Relaxed structures from a DFT study of gaseous GeH(OMe)2; name: hydridodimethoxogermanium

They can include metastable forms and fragments. An ion may have rearranged or come apart. Learned potentials proposed many of the starting structures.

The neutral form of GeH(OMe)2 (2 C, 1 Ge, 7 H and 2 O atoms, doublet), relaxed in ωB97X-D3(BJ):
12
pbc="F F F"
Ge 0.388 0.76 0.871
H 1.012 2.153 0.536
C 1.994 -0.56 -0.964
O 0.672 -0.347 -0.502
H 1.934 -1.066 -1.931
H 2.538 0.383 -1.103
H 2.564 -1.195 -0.276
C -2.249 -0.077 0.664
O -1.365 1.017 0.865
H -2.232 -0.765 1.517
H -3.258 0.33 0.566
H -1.996 -0.633 -0.243

The cation of GeH(OMe)2 (2 C, 1 Ge, 7 H and 2 O atoms, charge +1, singlet), relaxed in ωB97X-D3(BJ):
12
pbc="F F F"
Ge 0.917 0.576 -0.066
H 2.228 1.03 -0.664
C -0.834 0.935 2.092
O 0.399 1.265 1.38
H -1.408 1.856 2.17
H -1.402 0.169 1.564
H -0.539 0.585 3.079
C 0.15 -1.32 -1.983
O -0.101 -0.594 -0.745
H 1.096 -1.022 -2.44
H 0.171 -2.379 -1.733
H -0.678 -1.102 -2.655

The anion of GeH(OMe)2 (2 C, 1 Ge, 7 H and 2 O atoms, charge -1, singlet), relaxed in ωB97X-D3(BJ):
12
pbc="F F F"
Ge 0.502 -0.122 1.616
H 1.565 1.106 1.495
C 1.522 -0.364 -0.999
O 1.175 -1.08 0.145
H 1.884 -1.056 -1.777
H 0.671 0.199 -1.414
H 2.32 0.371 -0.799
C -1.953 0.169 0.339
O -0.809 0.879 0.685
H -2.324 -0.469 1.163
H -2.763 0.865 0.069
H -1.789 -0.499 -0.525
